Relaxed surfaces of SiCu5 (C2/m)

Miller indices refer to the conventional cell with roughly a = 4.4 Å, b = 7.6 Å, c = 8.3 Å, beta = 90.3°. A slab's termination, or an adsorbate's site, needn't be the most stable one. Unless it was free, the lattice is the bulk crystal's, which may come from another functional.

A (100) slab (40 Cu and 8 Si atoms), relaxed in r2SCAN:
48
Lattice="7.6059 0 0 0 8.2994 0 0 0 21.4983" pbc="T T F"
Cu 0 5.055 7.15
Cu 2.536 5.094 7.157
Cu 5.069 5.094 7.157
Cu 2.537 0.91 7.315
Cu 5.068 0.91 7.315
Si 0 0.992 7.312
Si 3.803 7.132 7.616
Cu 1.246 7.186 7.687
Cu 6.36 7.186 7.687
Cu 1.26 3.007 7.775
Cu 3.803 3.035 7.817
Cu 6.346 3.007 7.775
Cu 1.266 5.122 9.259
Cu 3.803 5.149 9.273
Cu 6.339 5.122 9.259
Si 3.803 1.13 9.396
Cu 1.242 0.977 9.477
Cu 6.364 0.977 9.477
Si 0 7.133 9.866
Cu 2.575 7.263 9.886
Cu 5.031 7.263 9.886
Cu 2.53 3.104 10.039
Cu 5.076 3.104 10.039
Cu 0 3.088 10.053
Cu 0 5.212 11.445
Cu 2.53 5.195 11.46
Cu 5.076 5.195 11.46
Cu 2.575 1.037 11.612
Cu 5.031 1.037 11.612
Si 0 1.166 11.633
Cu 1.242 7.323 12.021
Cu 6.364 7.323 12.021
Si 3.803 7.169 12.102
Cu 1.266 3.177 12.239
Cu 3.803 3.151 12.225
Cu 6.339 3.177 12.239
Cu 1.26 5.292 13.723
Cu 3.803 5.265 13.682
Cu 6.346 5.292 13.723
Cu 1.246 1.114 13.812
Cu 6.36 1.114 13.812
Si 3.803 1.167 13.883
Si 0 7.308 14.186
Cu 2.537 7.389 14.184
Cu 5.068 7.389 14.184
Cu 0 3.244 14.348
Cu 2.536 3.205 14.341
Cu 5.069 3.205 14.341

A (100) slab with H added as an adsorbate (40 Cu, 1 H and 8 Si atoms), relaxed in r2SCAN with the first 24 atoms held:
49
Lattice="7.6059 0 0 0 8.2994 0 0 0 21.4983" pbc="T T F"
Cu 0 5.055 5.9
Cu 2.536 5.094 5.907
Cu 5.069 5.094 5.907
Cu 2.537 0.91 6.065
Cu 5.068 0.91 6.065
Si 0 0.992 6.062
Si 3.803 7.132 6.366
Cu 1.246 7.186 6.437
Cu 6.36 7.186 6.437
Cu 1.26 3.007 6.525
Cu 6.346 3.007 6.525
Cu 3.803 3.035 6.567
Cu 1.266 5.122 8.009
Cu 3.803 5.149 8.023
Cu 6.339 5.122 8.009
Si 3.803 1.13 8.146
Cu 1.242 0.977 8.227
Cu 6.364 0.977 8.227
Si 0 7.133 8.616
Cu 2.575 7.263 8.636
Cu 5.031 7.263 8.636
Cu 0 3.088 8.803
Cu 2.53 3.104 8.789
Cu 5.076 3.104 8.789
Cu 0 5.215 10.177
Cu 2.534 5.194 10.224
Cu 5.072 5.194 10.224
Cu 2.573 1.033 10.358
Cu 5.033 1.033 10.358
Si 0 1.189 10.389
Cu 1.236 7.336 10.763
Cu 6.37 7.336 10.763
Cu 3.803 3.141 10.949
Si 3.803 7.158 10.868
Cu 1.277 3.194 11
Cu 6.329 3.194 11
Cu 1.236 5.345 12.449
Cu 6.37 5.345 12.449
Cu 3.803 5.318 12.466
Cu 1.258 1.182 12.576
Si 3.803 1.202 12.604
Cu 6.348 1.182 12.576
Si 0 7.383 12.93
Cu 2.529 7.448 12.923
Cu 5.077 7.448 12.923
Cu 0 3.288 13.092
Cu 2.537 3.266 13.124
Cu 5.069 3.266 13.124
H 3.803 4.237 13.79

A (100) slab with H added as an adsorbate (40 Cu, 1 H and 8 Si atoms), relaxed in r2SCAN with the first 24 atoms held:
49
Lattice="7.6059 0 0 0 8.2994 0 0 0 21.4983" pbc="T T F"
Cu 0 5.055 5.9
Cu 2.536 5.094 5.907
Cu 5.069 5.094 5.907
Cu 2.537 0.91 6.065
Cu 5.068 0.91 6.065
Si 0 0.992 6.062
Si 3.803 7.132 6.366
Cu 1.246 7.186 6.437
Cu 6.36 7.186 6.437
Cu 1.26 3.007 6.525
Cu 6.346 3.007 6.525
Cu 3.803 3.035 6.567
Cu 1.266 5.122 8.009
Cu 3.803 5.149 8.023
Cu 6.339 5.122 8.009
Si 3.803 1.13 8.146
Cu 1.242 0.977 8.227
Cu 6.364 0.977 8.227
Si 0 7.133 8.616
Cu 2.575 7.263 8.636
Cu 5.031 7.263 8.636
Cu 0 3.088 8.803
Cu 2.53 3.104 8.789
Cu 5.076 3.104 8.789
Cu 2.527 5.195 10.191
Cu 5.079 5.194 10.219
Cu 7.6 5.214 10.205
Cu 5.033 1.028 10.363
Cu 2.577 1.056 10.367
Si 0.004 1.174 10.389
Si 3.801 7.168 10.847
Cu 1.243 7.344 10.75
Cu 6.365 7.309 10.785
Cu 1.25 3.196 11.006
Cu 3.811 3.167 10.989
Cu 6.333 3.171 10.961
Cu 3.784 5.309 12.418
Cu 1.277 5.351 12.442
Cu 6.369 1.139 12.548
Cu 6.355 5.341 12.526
Cu 1.252 1.176 12.572
Si 3.812 1.246 12.628
Si 0.027 7.377 12.918
Cu 5.05 7.447 12.915
Cu 2.546 7.458 12.922
Cu 5.065 3.245 13.129
Cu 0.002 3.292 13.136
Cu 2.526 3.263 13.089
H 6.293 4.162 13.818
